Relaxed structures: Li5CuO4

Films of Li5CuO4 with (100) faces were cut to different thicknesses. Each has the bulk's composition, and bare surfaces. Indices refer to the conventional cell of the ordered crystal (C2/m). The in-plane lattice was held at the bulk's, and all atoms relaxed.

The (100) surface of Li5CuO4 (C2/m), 4.5 Å film, relaxed in HSE06:
20
Lattice="9.1456 0 0 0 4.5903 0 0 0 17.3006" pbc="T T F"
O 1.262 0.936 6.623
O 7.884 0.936 6.623
Li 1.638 4.021 7.507
Li 7.507 4.021 7.507
Li 2.53 1.591 7.615
Li 6.616 1.591 7.615
Cu 0 1.734 7.561
Li 4.573 4.284 7.621
O 3.225 0.168 8.619
O 5.921 0.168 8.619
O 1.348 2.593 8.682
O 7.798 2.593 8.682
Cu 4.573 1.027 9.739
Li 2.043 1.17 9.685
Li 7.103 1.17 9.685
Li 0 3.067 9.679
Li 2.934 3.33 9.793
Li 6.211 3.33 9.793
O 3.311 1.825 10.678
O 5.835 1.825 10.678

The (100) surface of Li5CuO4 (C2/m), 4.5 Å film, relaxed in PBEsol:
20
Lattice="9.0948 0 0 0 4.6185 0 0 0 17.3006" pbc="T T F"
O 1.268 0.997 6.629
O 7.826 0.997 6.629
Li 1.583 4.053 7.47
Li 7.511 4.053 7.47
Li 2.559 1.628 7.634
Li 6.536 1.628 7.634
Cu 0 1.775 7.602
Li 4.547 4.27 7.591
O 3.198 0.146 8.601
O 5.897 0.146 8.601
O 1.349 2.632 8.7
O 7.746 2.632 8.7
Cu 4.547 1.003 9.699
Li 1.989 1.149 9.667
Li 7.106 1.149 9.667
Li 0 3.126 9.71
Li 2.964 3.343 9.831
Li 6.131 3.343 9.831
O 3.279 1.781 10.672
O 5.816 1.781 10.672

The (100) surface of Li5CuO4 (C2/m), 4.5 Å film, relaxed in r2SCAN:
20
Lattice="9.1239 0 0 0 4.6037 0 0 0 17.3006" pbc="T T F"
O 1.27 0.986 6.632
O 7.854 0.986 6.632
Li 1.614 4.043 7.486
Li 7.51 4.043 7.486
Li 2.555 1.624 7.631
Li 6.569 1.624 7.631
Cu 0 1.765 7.593
Li 4.562 4.275 7.577
O 3.214 0.15 8.595
O 5.91 0.15 8.595
O 1.348 2.619 8.705
O 7.776 2.619 8.705
Cu 4.562 1.004 9.708
Li 2.007 1.145 9.67
Li 7.117 1.145 9.67
Li 0 3.098 9.724
Li 2.948 3.33 9.814
Li 6.176 3.33 9.814
O 3.292 1.783 10.668
O 5.832 1.783 10.668

The (100) surface of Li5CuO4 (C2/m), 6.7 Å film, relaxed in HSE06:
30
Lattice="9.1456 0 0 0 4.5903 0 0 0 19.5295" pbc="T T F"
O 1.274 0.717 6.553
O 7.871 0.717 6.553
Li 1.384 3.613 7.007
Li 7.761 3.613 7.007
Cu 0 1.517 7.512
Li 2.497 1.299 7.638
Li 6.648 1.299 7.638
Li 4.573 3.831 8.094
O 1.314 2.46 8.495
O 7.832 2.46 8.495
O 3.292 0.174 8.824
O 5.853 0.174 8.824
Li 1.862 1.076 9.765
Cu 4.573 1.076 9.765
Li 7.283 1.076 9.765
Li 0 3.371 9.765
Li 2.398 3.371 9.765
Li 6.747 3.371 9.765
O 3.292 1.977 10.705
O 5.853 1.977 10.705
O 1.314 4.282 11.035
O 7.832 4.282 11.035
Li 4.573 2.911 11.436
Li 2.497 0.852 11.892
Li 6.648 0.852 11.892
Cu 0 0.635 12.018
Li 1.384 3.128 12.523
Li 7.761 3.128 12.523
O 1.274 1.434 12.977
O 7.871 1.434 12.977

The (100) surface of Li5CuO4 (C2/m), 6.7 Å film, relaxed in PBEsol:
30
Lattice="9.0948 0 0 0 4.6185 0 0 0 19.5295" pbc="T T F"
O 1.275 0.746 6.542
O 7.819 0.746 6.542
Li 1.379 3.661 7.014
Li 7.716 3.661 7.014
Cu 0 1.548 7.512
Li 2.519 1.326 7.631
Li 6.575 1.326 7.631
Li 4.547 3.767 8.192
O 1.311 2.488 8.494
O 7.784 2.488 8.494
O 3.252 0.163 8.82
O 5.843 0.163 8.82
Li 1.821 1.082 9.765
Cu 4.547 1.082 9.765
Li 7.274 1.082 9.765
Li 0 3.391 9.765
Li 2.381 3.391 9.765
Li 6.714 3.391 9.765
O 3.252 2.002 10.709
O 5.843 2.002 10.709
O 1.311 4.294 11.035
O 7.784 4.294 11.035
Li 4.547 3.016 11.338
Li 2.519 0.838 11.899
Li 6.575 0.838 11.899
Cu 0 0.617 12.017
Li 1.379 3.122 12.515
Li 7.716 3.122 12.515
O 1.275 1.418 12.988
O 7.819 1.418 12.988

The (100) surface of Li5CuO4 (C2/m), 6.7 Å film, relaxed in r2SCAN:
30
Lattice="9.1239 0 0 0 4.6037 0 0 0 19.5295" pbc="T T F"
O 1.279 0.731 6.547
O 7.845 0.731 6.547
Li 1.384 3.625 6.99
Li 7.74 3.625 6.99
Cu 0 1.529 7.513
Li 2.515 1.31 7.634
Li 6.609 1.31 7.634
Li 4.562 3.778 8.152
O 1.314 2.472 8.495
O 7.81 2.472 8.495
O 3.272 0.163 8.824
O 5.852 0.163 8.824
Li 1.843 1.079 9.765
Cu 4.562 1.079 9.765
Li 7.281 1.079 9.765
Li 0 3.381 9.765
Li 2.386 3.381 9.765
Li 6.738 3.381 9.765
O 3.272 1.995 10.705
O 5.852 1.995 10.705
O 1.314 4.289 11.034
O 7.81 4.289 11.034
Li 4.562 2.983 11.377
Li 2.515 0.848 11.896
Li 6.609 0.848 11.896
Cu 0 0.628 12.017
Li 1.384 3.136 12.539
Li 7.74 3.136 12.539
O 1.279 1.427 12.983
O 7.845 1.427 12.983

The (100) surface of Li5CuO4 (C2/m), 8.9 Å film, relaxed in HSE06:
40
Lattice="9.1456 0 0 0 4.5903 0 0 0 21.7583" pbc="T T F"
O 1.277 0.655 6.536
O 7.869 0.655 6.536
Li 1.374 3.542 6.952
Li 7.772 3.542 6.952
Cu 0 1.456 7.493
Li 2.489 1.243 7.638
Li 6.657 1.243 7.638
Li 4.573 3.891 8.099
O 1.321 2.415 8.462
O 7.825 2.415 8.462
O 3.306 0.206 8.868
O 5.84 0.206 8.868
Li 0 3.315 9.666
Li 2.465 3.327 9.692
Li 6.68 3.327 9.692
Li 1.894 1.056 9.806
Li 7.252 1.056 9.806
Cu 4.573 1.093 9.857
O 3.285 1.942 10.823
O 5.861 1.942 10.823
O 1.288 4.189 10.935
O 7.858 4.189 10.935
Cu 0 0.448 11.901
Li 2.679 0.485 11.953
Li 6.467 0.485 11.953
Li 2.108 2.805 12.066
Li 4.573 2.817 12.092
Li 7.038 2.805 12.066
O 1.267 1.335 12.891
O 7.879 1.335 12.891
O 3.252 3.717 13.296
O 5.894 3.717 13.296
Li 0 2.241 13.659
Li 2.084 0.299 14.121
Li 7.062 0.299 14.121
Cu 4.573 0.085 14.265
Li 3.199 2.59 14.806
Li 5.947 2.59 14.806
O 3.296 0.886 15.223
O 5.85 0.886 15.223

The (100) surface of Li5CuO4 (C2/m), 8.9 Å film, relaxed in PBEsol:
40
Lattice="9.0948 0 0 0 4.6185 0 0 0 21.7583" pbc="T T F"
O 1.277 0.71 6.524
O 7.818 0.71 6.524
Li 1.366 3.619 6.973
Li 7.729 3.619 6.973
Cu 0 1.511 7.495
Li 2.51 1.299 7.624
Li 6.585 1.299 7.624
Li 4.547 3.846 8.147
O 1.32 2.463 8.468
O 7.775 2.463 8.468
O 3.268 0.204 8.843
O 5.827 0.204 8.843
Li 0 3.357 9.681
Li 2.468 3.353 9.703
Li 6.627 3.353 9.703
Li 1.85 1.063 9.799
Cu 4.547 1.105 9.831
Li 7.245 1.063 9.799
O 3.254 1.958 10.815
O 5.841 1.958 10.815
O 1.293 4.212 10.944
O 7.802 4.212 10.944
Cu 0 0.446 11.928
Li 2.697 0.488 11.96
Li 6.397 0.488 11.96
Li 2.08 2.817 12.055
Li 4.547 2.812 12.077
Li 7.015 2.817 12.055
O 1.28 1.346 12.915
O 7.815 1.346 12.915
O 3.227 3.707 13.29
O 5.868 3.707 13.29
Li 0 2.323 13.611
Li 2.037 0.252 14.135
Li 7.058 0.252 14.135
Cu 4.547 0.039 14.263
Li 3.181 2.55 14.786
Li 5.913 2.55 14.786
O 3.27 0.841 15.235
O 5.824 0.841 15.235

The (100) surface of Li5CuO4 (C2/m), 8.9 Å film, relaxed in r2SCAN:
40
Lattice="9.1239 0 0 0 4.6037 0 0 0 21.7583" pbc="T T F"
O 1.281 0.67 6.53
O 7.843 0.67 6.53
Li 1.372 3.555 6.938
Li 7.752 3.555 6.938
Cu 0 1.47 7.495
Li 2.507 1.256 7.63
Li 6.617 1.256 7.63
Li 4.562 3.823 8.158
O 1.323 2.428 8.466
O 7.801 2.428 8.466
O 3.287 0.194 8.862
O 5.837 0.194 8.862
Li 0 3.332 9.671
Li 2.459 3.334 9.699
Li 6.665 3.334 9.699
Li 1.872 1.055 9.802
Cu 4.562 1.096 9.846
Li 7.252 1.055 9.802
O 3.269 1.953 10.819
O 5.855 1.953 10.819
O 1.293 4.197 10.939
O 7.831 4.197 10.939
Cu 0 0.45 11.912
Li 2.69 0.49 11.956
Li 6.434 0.49 11.956
Li 2.103 2.816 12.06
Li 4.562 2.817 12.088
Li 7.021 2.816 12.06
O 1.275 1.352 12.896
O 7.849 1.352 12.896
O 3.239 3.722 13.293
O 5.885 3.722 13.293
Li 0 2.326 13.6
Li 2.055 0.289 14.128
Li 7.069 0.289 14.128
Cu 4.562 0.075 14.263
Li 3.19 2.595 14.82
Li 5.934 2.595 14.82
O 3.281 0.876 15.228
O 5.843 0.876 15.228
